Relaxed structures from a DFT study of an adlayer of PhEt on Mo(111)

They can include metastable forms and reference structures, such as a clean host or a free molecule. Learned potentials proposed many of the starting structures, and made any amorphous part.

A slab (C24H30Mo84), relaxed in rev-vdW-DF2 with the first 42 atoms held:
138
Lattice="11.7814 0 0 -5.8907 10.203 0 0 0 30" pbc="T T F"
Mo 9.257 0.486 6
Mo 1.683 1.943 6
Mo 5.891 3.401 6
Mo -1.683 4.859 6
Mo 2.525 6.316 6
Mo 6.732 7.774 6
Mo -0.841 9.231 6
Mo 6.732 0.972 6.909
Mo -0.841 2.429 6.909
Mo 3.366 3.887 6.909
Mo 7.574 5.344 6.909
Mo 0 6.802 6.909
Mo 4.208 8.26 6.909
Mo -3.366 9.717 6.909
Mo 0 0 7.818
Mo 4.208 1.458 7.818
Mo 8.415 2.915 7.818
Mo 0.842 4.373 7.818
Mo 5.049 5.83 7.818
Mo -2.525 7.288 7.818
Mo 1.683 8.745 7.818
Mo 9.257 0.486 8.727
Mo 1.683 1.943 8.727
Mo 5.891 3.401 8.727
Mo -1.683 4.859 8.727
Mo 2.525 6.316 8.727
Mo 6.732 7.774 8.727
Mo -0.841 9.231 8.727
Mo 6.732 0.972 9.636
Mo -0.841 2.429 9.636
Mo 3.366 3.887 9.636
Mo 7.574 5.344 9.636
Mo 0 6.802 9.636
Mo 4.208 8.26 9.636
Mo -3.366 9.717 9.636
Mo 0 0 10.545
Mo 4.208 1.458 10.545
Mo 8.415 2.915 10.545
Mo 0.842 4.373 10.545
Mo 5.049 5.83 10.545
Mo -2.525 7.288 10.545
Mo 1.683 8.745 10.545
Mo 9.255 0.485 11.469
Mo 1.68 1.949 11.464
Mo 5.886 3.396 11.47
Mo -1.678 4.855 11.473
Mo 2.518 6.314 11.47
Mo 6.737 7.772 11.454
Mo -0.831 9.227 11.472
Mo 6.743 0.967 12.372
Mo -0.857 2.433 12.386
Mo 3.362 3.875 12.385
Mo 7.583 5.334 12.392
Mo 0.01 6.804 12.397
Mo 4.204 8.252 12.392
Mo -3.363 9.717 12.389
Mo 11.771 0.002 13.264
Mo 4.207 1.438 13.307
Mo 8.394 2.91 13.307
Mo 0.83 4.373 13.323
Mo 5.047 5.828 13.265
Mo -2.516 7.276 13.272
Mo 1.692 8.757 13.322
Mo 6.737 7.764 14.135
Mo 9.253 0.491 14.195
Mo 1.642 1.959 14.189
Mo 5.903 3.401 14.165
Mo -1.662 4.846 14.217
Mo 2.515 6.285 14.209
Mo -0.846 9.237 14.195
Mo -0.864 2.438 15.035
Mo 3.356 3.853 15.003
Mo 0.032 6.811 15.04
Mo 7.581 5.356 15.131
Mo 4.219 8.244 15.099
Mo -3.393 9.713 15.095
Mo 6.697 0.988 15.159
Mo 5.039 5.832 15.735
Mo -2.539 7.311 15.748
Mo 5.887 10.181 15.739
Mo 4.093 1.462 15.779
Mo 1.679 8.773 15.798
Mo 8.468 2.933 15.865
Mo 0.846 4.345 16.06
C 5.981 1.223 17.247
H 6.098 3.393 17.391
C 6.685 2.477 17.463
C 6.461 6.312 17.516
C 7.846 6.804 17.512
C 5.359 7.262 17.521
C -3.651 8.236 17.545
C 5.633 8.7 17.505
C -4.782 9.18 17.511
C 0.909 10.198 17.463
H 0.268 9.301 17.616
H 4.943 1.177 17.707
H 4.239 4.58 17.801
H -1.725 4.703 17.762
H -0.796 2.378 17.925
C -0.123 3.238 17.921
C -0.652 4.552 17.877
C 0.215 5.672 17.893
H -0.188 6.686 17.887
C 1.279 3.055 18.029
C 1.617 5.468 17.987
H 2.289 6.325 17.975
H 4.903 9.328 18.032
H 1.697 2.047 18.052
C 7.966 2.526 18.084
C 2.158 4.165 18.108
H 6.314 5.411 18.128
H -3.248 6.189 18.11
H 4.484 6.971 18.118
H -4.612 10.097 18.095
H -1.57 8.117 18.162
H -2.271 9.728 18.234
H 3.887 2.927 18.3
H 2.693 8.246 18.318
C 7.942 0.091 18.373
C -2.495 8.664 18.44
H 8.29 3.485 18.513
C 3.6 3.978 18.48
C 8.533 1.306 18.613
C 2.506 9.041 19.072
H 9.405 1.366 19.271
H 0.52 8.309 19.648
H 3.474 9.223 19.568
C 3.889 4.36 19.936
C -2.768 8.461 19.937
H 3.668 5.423 20.118
C 1.498 8.521 20.106
H 4.948 4.184 20.179
H -2.91 7.396 20.176
H -3.682 8.996 20.238
H -1.932 8.839 20.545
H 3.273 3.765 20.626
H 1.855 7.59 20.572
H 1.342 9.269 20.897

A slab (C24H30Mo84), relaxed in rev-vdW-DF2 with the first 42 atoms held:
138
Lattice="11.7814 0 0 -5.8907 10.203 0 0 0 30" pbc="T T F"
Mo 9.257 0.486 6
Mo 1.683 1.943 6
Mo 5.891 3.401 6
Mo -1.683 4.859 6
Mo 2.525 6.316 6
Mo 6.732 7.774 6
Mo -0.841 9.231 6
Mo 6.732 0.972 6.909
Mo -0.841 2.429 6.909
Mo 3.366 3.887 6.909
Mo 7.574 5.344 6.909
Mo 0 6.802 6.909
Mo 4.208 8.26 6.909
Mo -3.366 9.717 6.909
Mo 0 0 7.818
Mo 4.208 1.458 7.818
Mo 8.415 2.915 7.818
Mo 0.842 4.373 7.818
Mo 5.049 5.83 7.818
Mo -2.525 7.288 7.818
Mo 1.683 8.745 7.818
Mo 9.257 0.486 8.727
Mo 1.683 1.943 8.727
Mo 5.891 3.401 8.727
Mo -1.683 4.859 8.727
Mo 2.525 6.316 8.727
Mo 6.732 7.774 8.727
Mo -0.841 9.231 8.727
Mo 6.732 0.972 9.636
Mo -0.841 2.429 9.636
Mo 3.366 3.887 9.636
Mo 7.574 5.344 9.636
Mo 0 6.802 9.636
Mo 4.208 8.26 9.636
Mo -3.366 9.717 9.636
Mo 0 0 10.545
Mo 4.208 1.458 10.545
Mo 8.415 2.915 10.545
Mo 0.842 4.373 10.545
Mo 5.049 5.83 10.545
Mo -2.525 7.288 10.545
Mo 1.683 8.745 10.545
Mo 9.261 0.479 11.47
Mo 1.677 1.944 11.469
Mo 5.894 3.4 11.454
Mo -1.673 4.856 11.47
Mo 2.527 6.316 11.472
Mo 6.727 7.777 11.466
Mo -0.847 9.223 11.47
Mo 6.739 0.955 12.388
Mo -0.832 2.432 12.39
Mo 3.367 3.882 12.395
Mo 7.574 5.346 12.391
Mo 0.014 6.798 12.372
Mo 4.194 8.259 12.392
Mo -3.374 9.703 12.382
Mo 11.766 0.002 13.319
Mo 4.205 1.451 13.258
Mo 8.421 2.899 13.259
Mo 0.856 4.393 13.321
Mo 5.045 5.83 13.285
Mo -2.527 7.265 13.312
Mo 1.663 8.737 13.309
Mo 5.896 3.385 14.137
Mo 9.272 0.467 14.207
Mo 1.672 1.92 14.199
Mo -1.686 4.866 14.189
Mo 2.533 6.321 14.205
Mo 6.688 7.791 14.197
Mo -0.833 9.225 14.162
Mo -0.807 2.453 15.025
Mo 4.194 8.267 15.047
Mo -3.391 9.677 14.998
Mo 6.733 0.978 15.144
Mo 3.385 3.873 15.104
Mo 7.552 5.336 15.109
Mo -0.038 6.82 15.168
Mo 4.169 1.435 15.72
Mo 8.421 2.919 15.717
Mo 0.855 4.415 15.798
Mo 5.089 5.786 15.781
Mo -2.656 7.289 15.787
Mo 1.725 8.758 15.868
Mo 11.763 0.026 16.047
C -0.772 7.035 17.247
C -0.096 8.309 17.442
H -0.708 9.206 17.357
C 5.632 1.848 17.476
C 7.022 2.322 17.459
C 4.539 2.812 17.5
C 7.293 3.76 17.484
C 4.822 4.247 17.478
C 0.077 5.828 17.476
C 6.189 4.738 17.572
H -0.548 4.922 17.645
H 9.157 0.296 17.732
H -1.812 6.97 17.705
H 3.355 0.464 17.804
C -0.742 1.376 17.841
H -1.205 2.368 17.818
C 10.236 0.21 17.85
C 0.672 1.258 17.948
H 1.293 2.154 17.923
H 4.321 8.237 17.939
C 4.947 9.133 17.922
H 4.091 4.856 18.029
C 6.357 9.04 18.029
H 5.482 0.947 18.086
H 7.706 1.716 18.069
H 3.678 2.539 18.126
H 8.171 4.044 18.087
H 6.84 8.07 18.062
C 1.181 8.402 18.069
C -4.609 10.193 18.094
H -2.847 9.008 18.302
H 1.96 3.95 18.364
C 1.219 5.968 18.383
H 7.385 6.243 18.545
H 1.47 9.372 18.498
C -3.164 10.051 18.477
H 5.636 6.562 18.595
C 1.778 7.202 18.608
C 6.396 5.765 18.676
C 1.717 4.744 19.104
H 2.647 7.292 19.267
H 2.665 4.98 19.616
H -0.24 3.917 19.655
C 2.992 0.244 19.933
H 2.734 1.299 20.113
C 0.716 4.19 20.127
C 6.301 5.154 20.083
H 4.054 0.104 20.187
H 7.053 4.362 20.221
H 5.31 4.703 20.249
H 1.112 3.289 20.62
H -3.501 9.83 20.618
H 0.505 4.944 20.9
H 6.463 5.92 20.856

A slab (C32H40Mo84), relaxed in rev-vdW-DF2 with the first 42 atoms held:
156
Lattice="11.7814 0 0 -5.8907 10.203 0 0 0 30" pbc="T T F"
Mo 9.257 0.486 6
Mo 1.683 1.943 6
Mo 5.891 3.401 6
Mo -1.683 4.859 6
Mo 2.525 6.316 6
Mo 6.732 7.774 6
Mo -0.841 9.231 6
Mo 6.732 0.972 6.909
Mo -0.841 2.429 6.909
Mo 3.366 3.887 6.909
Mo 7.574 5.344 6.909
Mo 0 6.802 6.909
Mo 4.208 8.26 6.909
Mo -3.366 9.717 6.909
Mo 0 0 7.818
Mo 4.208 1.458 7.818
Mo 8.415 2.915 7.818
Mo 0.842 4.373 7.818
Mo 5.049 5.83 7.818
Mo -2.525 7.288 7.818
Mo 1.683 8.745 7.818
Mo 9.257 0.486 8.727
Mo 1.683 1.943 8.727
Mo 5.891 3.401 8.727
Mo -1.683 4.859 8.727
Mo 2.525 6.316 8.727
Mo 6.732 7.774 8.727
Mo -0.841 9.231 8.727
Mo 6.732 0.972 9.636
Mo -0.841 2.429 9.636
Mo 3.366 3.887 9.636
Mo 7.574 5.344 9.636
Mo 0 6.802 9.636
Mo 4.208 8.26 9.636
Mo -3.366 9.717 9.636
Mo 0 0 10.545
Mo 4.208 1.458 10.545
Mo 8.415 2.915 10.545
Mo 0.842 4.373 10.545
Mo 5.049 5.83 10.545
Mo -2.525 7.288 10.545
Mo 1.683 8.745 10.545
Mo 6.731 7.769 11.45
Mo 9.258 0.495 11.472
Mo 1.679 1.948 11.459
Mo 5.897 3.385 11.466
Mo -1.692 4.865 11.484
Mo 2.511 6.321 11.457
Mo -0.833 9.23 11.493
Mo 3.351 3.889 12.349
Mo 6.745 0.968 12.375
Mo -0.855 2.443 12.372
Mo 7.575 5.319 12.377
Mo -0.007 6.808 12.393
Mo 4.2 8.26 12.377
Mo -3.366 9.707 12.356
Mo 5.041 5.811 13.232
Mo 11.76 0.006 13.285
Mo 4.217 1.437 13.284
Mo 8.431 2.926 13.33
Mo 0.785 4.375 13.297
Mo -2.526 7.285 13.294
Mo 1.713 8.746 13.296
Mo 6.702 7.714 14.101
Mo 9.278 0.473 14.184
Mo 1.676 1.962 14.163
Mo 5.87 3.364 14.198
Mo -1.722 4.911 14.23
Mo 2.506 6.336 14.176
Mo -0.786 9.247 14.316
Mo 3.305 3.914 14.972
Mo -3.468 9.722 15.005
Mo 6.811 0.993 15.102
Mo 7.504 5.37 15.126
Mo 0.024 6.816 15.122
Mo -0.81 2.396 15.155
Mo 4.216 8.196 15.151
Mo 4.061 1.485 15.736
Mo 8.441 2.963 15.84
Mo 0.846 4.445 15.841
Mo 4.967 5.708 15.792
Mo -2.666 7.404 15.807
Mo 5.953 10.016 15.846
Mo 1.837 8.757 15.961
C -0.805 8.547 16.742
C -0.531 10.043 16.754
C -0.509 1.677 17.206
C 6.669 0.243 17.313
H 4.462 0.335 17.309
H -1.81 8.413 17.305
C 9.857 2.018 17.406
H 1.478 2.496 17.409
C 0.418 2.781 17.378
C 7.651 6.724 17.36
C 0.262 7.704 17.355
H 9.2 1.143 17.481
H 6.786 1.327 17.512
C 6.646 5.633 17.497
H -0.013 6.646 17.532
C 4.812 7.27 17.518
C -4.589 8.112 17.5
C 5.765 8.422 17.482
H -0.145 0.719 17.681
H 7.028 4.685 17.887
C 5.303 5.962 17.905
H 3.822 7.525 17.893
H -3.224 6.503 17.96
C 0.023 3.987 18.066
H -3.973 8.766 18.121
C 1.588 9.584 18.139
C 9.506 3.192 18.195
C 1.279 8.218 18.233
H 5.498 9.144 18.272
H 4.833 3.982 18.563
C -1.311 4.137 18.552
H 0.809 4.55 18.587
H 3.457 5.079 18.567
H 8.541 3.196 18.714
C 4.533 5.018 18.801
H 2.355 10.023 18.785
H -1.567 6.214 19.059
H 1.811 6.315 19.07
C 1.844 7.38 19.347
H 4.731 1.829 19.523
H 2.903 7.632 19.516
C -1.564 5.227 19.567
H 2.507 2.945 19.691
C 3.847 1.258 19.816
H 8.043 5.163 19.821
C 2.605 1.881 19.916
H 10.551 0.055 20.006
H -0.971 9.593 19.998
C -1.938 10.093 20.09
H -0.683 5.263 20.232
C 1.473 1.148 20.289
H 0.51 1.66 20.344
C 4.768 5.302 20.293
H 6.22 8.263 20.343
C -2.821 5.092 20.421
H 0.011 7.418 20.549
C -3.066 9.371 20.469
H 5.832 5.191 20.553
H 4.468 6.328 20.554
C -4.326 9.986 20.58
C 1.087 7.609 20.664
H -2.978 8.3 20.68
H 4.191 4.606 20.922
H 8.945 4.129 20.955
H 1.209 8.649 21.004
C 6.266 9.149 21.001
C 4.912 9.854 21
H -2.86 5.893 21.175
H 4.115 9.153 21.288
H 1.471 6.946 21.455
H 10.779 0.491 21.712
H 6.464 8.749 22.012

A slab (C32H40Mo84), relaxed in rev-vdW-DF2 with the first 42 atoms held:
156
Lattice="11.7814 0 0 -5.8907 10.203 0 0 0 30" pbc="T T F"
Mo 9.257 0.486 6
Mo 1.683 1.943 6
Mo 5.891 3.401 6
Mo -1.683 4.859 6
Mo 2.525 6.316 6
Mo 6.732 7.774 6
Mo -0.841 9.231 6
Mo 6.732 0.972 6.909
Mo -0.841 2.429 6.909
Mo 3.366 3.887 6.909
Mo 7.574 5.344 6.909
Mo 0 6.802 6.909
Mo 4.208 8.26 6.909
Mo -3.366 9.717 6.909
Mo 0 0 7.818
Mo 4.208 1.458 7.818
Mo 8.415 2.915 7.818
Mo 0.842 4.373 7.818
Mo 5.049 5.83 7.818
Mo -2.525 7.288 7.818
Mo 1.683 8.745 7.818
Mo 9.257 0.486 8.727
Mo 1.683 1.943 8.727
Mo 5.891 3.401 8.727
Mo -1.683 4.859 8.727
Mo 2.525 6.316 8.727
Mo 6.732 7.774 8.727
Mo -0.841 9.231 8.727
Mo 6.732 0.972 9.636
Mo -0.841 2.429 9.636
Mo 3.366 3.887 9.636
Mo 7.574 5.344 9.636
Mo 0 6.802 9.636
Mo 4.208 8.26 9.636
Mo -3.366 9.717 9.636
Mo 0 0 10.545
Mo 4.208 1.458 10.545
Mo 8.415 2.915 10.545
Mo 0.842 4.373 10.545
Mo 5.049 5.83 10.545
Mo -2.525 7.288 10.545
Mo 1.683 8.745 10.545
Mo 9.25 0.479 11.477
Mo 1.685 1.937 11.467
Mo 5.881 3.396 11.458
Mo -1.681 4.861 11.452
Mo 2.525 6.33 11.473
Mo 6.73 7.779 11.475
Mo -0.837 9.224 11.483
Mo 6.72 0.964 12.399
Mo -0.845 2.406 12.367
Mo 3.371 3.883 12.362
Mo 7.577 5.339 12.351
Mo -0.007 6.803 12.394
Mo 4.209 8.27 12.379
Mo -3.368 9.719 12.371
Mo 0.841 4.362 13.244
Mo 0.002 0.028 13.302
Mo 4.19 1.42 13.307
Mo 8.398 2.905 13.257
Mo 5.054 5.836 13.291
Mo -2.531 7.293 13.303
Mo 1.661 8.744 13.35
Mo -1.684 4.812 14.107
Mo 9.212 0.5 14.19
Mo 1.661 1.948 14.189
Mo 5.879 3.401 14.186
Mo 2.52 6.344 14.179
Mo 6.726 7.772 14.175
Mo -0.826 9.205 14.215
Mo 3.38 3.899 14.99
Mo 7.564 5.338 15.047
Mo 4.222 8.27 15.026
Mo 6.707 1.013 15.076
Mo -0.018 6.759 15.117
Mo -3.365 9.667 15.139
Mo -0.889 2.49 15.156
Mo 0.881 4.406 15.712
Mo 0 0.062 15.803
Mo 4.209 1.556 15.84
Mo 8.328 3.001 15.848
Mo 5.014 5.793 15.782
Mo -2.493 7.078 15.839
Mo 1.747 8.748 16.055
C -3.175 8.955 17.202
C -0.418 3.544 17.331
H -1.171 9.737 17.306
C -2.222 10.048 17.314
C -4.578 9.336 17.428
C 10.072 2.851 17.469
C -0.352 5.004 17.493
C -2.897 5.056 17.454
C -1.602 5.801 17.506
H 4.285 7.321 17.472
C 3.358 7.909 17.544
H 6.52 8.484 17.544
H 4.424 9.826 17.511
C 3.451 9.321 17.596
H 6.13 4.815 17.721
H 2.051 6.197 17.727
H -2.842 7.982 17.671
H 0.416 2.974 17.758
C 8.886 3.619 17.835
C 2.111 7.278 17.807
C 2.309 10.087 17.926
H 8.265 0.967 17.959
C 3.316 1.088 17.982
H 10.151 1.877 17.965
H 8.085 5.574 17.982
C 1.027 0.308 18.243
H 0.38 5.319 18.253
C 1.022 8.052 18.283
H 3.922 3.92 18.412
H -1.603 6.511 18.354
C 1.141 9.45 18.424
C 2.014 1.239 18.548
H 4.118 1.644 18.485
C 5.531 5.351 18.48
H 0.103 7.558 18.605
H 0.084 0.334 18.799
H 6.009 1.065 18.876
C 4.312 4.811 18.907
H 7.01 6.899 18.851
H 7.077 3.407 19.049
H 1.837 3.311 19.08
C 8.166 3.263 19.132
C 6.044 6.482 19.137
C 6.111 0.051 19.297
H 8.324 2.197 19.348
H -0.782 9.806 19.338
C 1.83 2.325 19.584
H -0.338 2.29 19.889
C 3.595 5.428 19.936
C 5.313 7.098 20.148
H 2.733 2.332 20.222
H 2.639 5.003 20.244
H 8.472 5.14 20.224
C 8.693 4.068 20.331
H -1.997 3.957 20.429
C 0.593 2.225 20.471
C 4.067 6.591 20.554
H 5.71 7.998 20.626
C 6.666 0.146 20.727
H 7.686 0.559 20.739
H 0.579 1.277 21.032
H 1.257 6.661 21.121
H 0.579 3.049 21.201
H 3.117 8.363 21.239
H 0.807 9.356 21.2
H 6.028 0.798 21.343
H 8.224 3.721 21.265
C 3.277 7.333 21.607
C 1.932 6.722 21.988
H 2.048 5.707 22.398
H 3.905 7.44 22.509
H 1.436 7.334 22.755

A slab (C32H40Mo84), relaxed in rev-vdW-DF2 with the first 42 atoms held:
156
Lattice="11.7814 0 0 -5.8907 10.203 0 0 0 30" pbc="T T F"
Mo 9.257 0.486 6
Mo 1.683 1.943 6
Mo 5.891 3.401 6
Mo -1.683 4.859 6
Mo 2.525 6.316 6
Mo 6.732 7.774 6
Mo -0.841 9.231 6
Mo 6.732 0.972 6.909
Mo -0.841 2.429 6.909
Mo 3.366 3.887 6.909
Mo 7.574 5.344 6.909
Mo 0 6.802 6.909
Mo 4.208 8.26 6.909
Mo -3.366 9.717 6.909
Mo 0 0 7.818
Mo 4.208 1.458 7.818
Mo 8.415 2.915 7.818
Mo 0.842 4.373 7.818
Mo 5.049 5.83 7.818
Mo -2.525 7.288 7.818
Mo 1.683 8.745 7.818
Mo 9.257 0.486 8.727
Mo 1.683 1.943 8.727
Mo 5.891 3.401 8.727
Mo -1.683 4.859 8.727
Mo 2.525 6.316 8.727
Mo 6.732 7.774 8.727
Mo -0.841 9.231 8.727
Mo 6.732 0.972 9.636
Mo -0.841 2.429 9.636
Mo 3.366 3.887 9.636
Mo 7.574 5.344 9.636
Mo 0 6.802 9.636
Mo 4.208 8.26 9.636
Mo -3.366 9.717 9.636
Mo 0 0 10.545
Mo 4.208 1.458 10.545
Mo 8.415 2.915 10.545
Mo 0.842 4.373 10.545
Mo 5.049 5.83 10.545
Mo -2.525 7.288 10.545
Mo 1.683 8.745 10.545
Mo 6.731 7.769 11.45
Mo 9.258 0.495 11.473
Mo 1.678 1.947 11.459
Mo 5.897 3.385 11.466
Mo -1.692 4.865 11.484
Mo 2.51 6.321 11.457
Mo -0.833 9.23 11.493
Mo 3.351 3.888 12.348
Mo 6.745 0.968 12.375
Mo -0.855 2.443 12.372
Mo 7.575 5.319 12.378
Mo -0.008 6.808 12.393
Mo 4.2 8.26 12.377
Mo -3.366 9.706 12.356
Mo 5.041 5.811 13.232
Mo 11.759 0.006 13.286
Mo 4.217 1.437 13.284
Mo 8.431 2.926 13.33
Mo 0.784 4.375 13.297
Mo -2.526 7.285 13.295
Mo 1.712 8.746 13.296
Mo 6.701 7.713 14.101
Mo 9.277 0.472 14.185
Mo 1.676 1.962 14.163
Mo 5.87 3.364 14.198
Mo -1.723 4.912 14.23
Mo 2.506 6.336 14.176
Mo -0.786 9.247 14.316
Mo 3.305 3.914 14.972
Mo -3.468 9.721 15.005
Mo 6.811 0.993 15.102
Mo 7.503 5.369 15.126
Mo 0.023 6.817 15.122
Mo -0.811 2.396 15.155
Mo 4.215 8.196 15.152
Mo 4.059 1.485 15.736
Mo 8.441 2.963 15.842
Mo 0.846 4.445 15.84
Mo 4.966 5.707 15.792
Mo -2.668 7.404 15.808
Mo 5.952 10.016 15.847
Mo 1.835 8.756 15.962
C -0.808 8.546 16.743
C -0.533 10.042 16.754
C -0.509 1.676 17.206
C 6.666 0.242 17.313
H 4.459 0.334 17.309
H -1.813 8.413 17.306
C 9.857 2.011 17.406
H 1.475 2.504 17.408
C 0.414 2.785 17.376
C 7.643 6.734 17.36
C 0.259 7.703 17.355
H 9.202 1.133 17.479
H 6.782 1.326 17.512
C 6.642 5.638 17.498
H -0.017 6.645 17.533
C 4.8 7.265 17.518
C -4.606 8.12 17.5
C 5.748 8.421 17.481
H -0.138 0.721 17.681
H 7.03 4.692 17.888
C 5.298 5.959 17.906
H 3.809 7.515 17.892
H -3.235 6.519 17.966
C 0.013 3.987 18.068
H -3.993 8.776 18.121
C 1.584 9.584 18.14
C 9.498 3.186 18.19
C 1.275 8.217 18.234
H 5.474 9.147 18.266
C -1.321 4.134 18.55
H 4.838 3.977 18.565
H 0.798 4.554 18.589
H 3.456 5.067 18.565
H 8.534 3.186 18.711
C 4.531 5.012 18.801
H 2.35 10.022 18.787
H -1.589 6.21 19.055
H 1.813 6.315 19.07
C 1.84 7.38 19.349
H 4.716 1.787 19.521
H 2.896 7.637 19.522
C -1.579 5.224 19.564
H 2.506 2.93 19.686
C 3.825 1.227 19.817
H 8.029 5.149 19.823
C 2.591 1.865 19.915
H 10.519 0.076 20.001
H -1.015 9.55 20.006
C -1.976 10.062 20.096
H -0.697 5.265 20.227
C 1.45 1.148 20.291
H 0.493 1.671 20.344
C 4.761 5.299 20.294
C -2.833 5.082 20.422
H 6.166 8.272 20.36
H 0.002 7.406 20.544
C -3.112 9.355 20.478
H 5.825 5.197 20.556
H 4.451 6.323 20.553
C -4.364 9.985 20.588
C 1.076 7.604 20.663
H -3.038 8.284 20.693
H 4.188 4.599 20.922
H 8.94 4.119 20.955
H 1.191 8.644 21.005
C 6.218 9.163 21.012
C 4.871 9.881 21.001
H -2.874 5.882 21.175
H 4.066 9.19 21.291
H 1.46 6.941 21.454
H 10.744 0.524 21.705
H 6.409 8.77 22.027

A slab (C32H40Mo84), relaxed in rev-vdW-DF2 with the first 42 atoms held:
156
Lattice="11.7814 0 0 -5.8907 10.203 0 0 0 30" pbc="T T F"
Mo 9.257 0.486 6
Mo 1.683 1.943 6
Mo 5.891 3.401 6
Mo -1.683 4.859 6
Mo 2.525 6.316 6
Mo 6.732 7.774 6
Mo -0.841 9.231 6
Mo 6.732 0.972 6.909
Mo -0.841 2.429 6.909
Mo 3.366 3.887 6.909
Mo 7.574 5.344 6.909
Mo 0 6.802 6.909
Mo 4.208 8.26 6.909
Mo -3.366 9.717 6.909
Mo 0 0 7.818
Mo 4.208 1.458 7.818
Mo 8.415 2.915 7.818
Mo 0.842 4.373 7.818
Mo 5.049 5.83 7.818
Mo -2.525 7.288 7.818
Mo 1.683 8.745 7.818
Mo 9.257 0.486 8.727
Mo 1.683 1.943 8.727
Mo 5.891 3.401 8.727
Mo -1.683 4.859 8.727
Mo 2.525 6.316 8.727
Mo 6.732 7.774 8.727
Mo -0.841 9.231 8.727
Mo 6.732 0.972 9.636
Mo -0.841 2.429 9.636
Mo 3.366 3.887 9.636
Mo 7.574 5.344 9.636
Mo 0 6.802 9.636
Mo 4.208 8.26 9.636
Mo -3.366 9.717 9.636
Mo 0 0 10.545
Mo 4.208 1.458 10.545
Mo 8.415 2.915 10.545
Mo 0.842 4.373 10.545
Mo 5.049 5.83 10.545
Mo -2.525 7.288 10.545
Mo 1.683 8.745 10.545
Mo 9.25 0.478 11.477
Mo 1.685 1.936 11.467
Mo 5.881 3.396 11.458
Mo -1.681 4.861 11.452
Mo 2.525 6.329 11.473
Mo 6.73 7.779 11.475
Mo -0.837 9.224 11.483
Mo 6.72 0.964 12.4
Mo -0.845 2.406 12.367
Mo 3.371 3.882 12.362
Mo 7.577 5.339 12.351
Mo -0.007 6.803 12.394
Mo 4.209 8.269 12.378
Mo -3.368 9.719 12.371
Mo 0.84 4.362 13.244
Mo 0.003 0.028 13.302
Mo 4.191 1.419 13.308
Mo 8.398 2.905 13.258
Mo 5.055 5.835 13.291
Mo -2.531 7.293 13.304
Mo 1.661 8.743 13.35
Mo -1.684 4.811 14.107
Mo 9.212 0.499 14.19
Mo 1.662 1.947 14.189
Mo 5.88 3.399 14.187
Mo 2.519 6.342 14.178
Mo 6.727 7.773 14.176
Mo -0.825 9.205 14.216
Mo 3.38 3.898 14.989
Mo 7.564 5.338 15.047
Mo 4.222 8.271 15.025
Mo 6.707 1.011 15.077
Mo -0.018 6.757 15.116
Mo -3.364 9.667 15.141
Mo -0.889 2.489 15.156
Mo 0.88 4.405 15.712
Mo 0.002 0.062 15.802
Mo 4.211 1.556 15.842
Mo 8.328 3 15.848
Mo 5.013 5.791 15.777
Mo -2.492 7.076 15.84
Mo 1.748 8.743 16.054
C -3.169 8.955 17.203
C -0.419 3.542 17.333
H -1.163 9.735 17.311
C -2.214 10.046 17.319
C -4.571 9.34 17.425
C 10.071 2.85 17.473
C -0.352 5.002 17.494
C -2.896 5.055 17.459
C -1.602 5.799 17.509
H 4.302 7.332 17.462
C 3.37 7.911 17.536
H 6.525 8.489 17.54
H 4.42 9.838 17.506
C 3.452 9.324 17.591
H 6.109 4.825 17.736
H 2.076 6.187 17.718
H -2.839 7.981 17.672
H 0.415 2.972 17.76
C 8.885 3.618 17.837
C 2.129 7.269 17.801
C 2.305 10.08 17.927
H 8.253 0.96 17.963
C 3.325 1.087 17.987
H 10.149 1.875 17.968
H 8.085 5.574 17.986
C 1.034 0.309 18.244
H 0.383 5.319 18.25
C 1.035 8.033 18.283
H 3.905 3.939 18.45
H -1.601 6.512 18.353
C 1.143 9.431 18.428
H 4.128 1.641 18.489
C 5.524 5.362 18.505
C 2.022 1.238 18.552
H 0.124 7.532 18.61
H 0.09 0.336 18.797
H 7.009 6.908 18.843
H 6.008 1.037 18.919
C 4.306 4.825 18.946
H 7.068 3.406 19.039
H 1.839 3.31 19.09
C 8.157 3.259 19.128
C 6.048 6.492 19.149
C 6.116 0.015 19.318
H 8.309 2.191 19.341
H -0.775 9.766 19.359
C 1.836 2.322 19.59
H -0.332 2.281 19.896
C 3.61 5.444 19.985
H 2.739 2.329 20.228
H 8.468 5.131 20.227
C 5.334 7.113 20.172
C 8.679 4.056 20.333
H 2.651 5.034 20.315
H -2.013 3.937 20.441
C 0.599 2.214 20.478
C 4.1 6.604 20.598
H 5.738 8.016 20.64
C 6.688 0.082 20.744
H 7.702 0.511 20.752
H 0.588 1.263 21.033
H 0.584 3.033 21.213
H 0.855 9.281 21.189
H 8.198 3.711 21.262
H 6.047 0.707 21.386
H 2.252 7.133 21.537
C 3.333 7.265 21.712
H 3.526 8.351 21.697
H 3.494 5.616 23.132
C 3.703 6.695 23.088
H 4.774 6.836 23.294
H 3.131 7.188 23.888
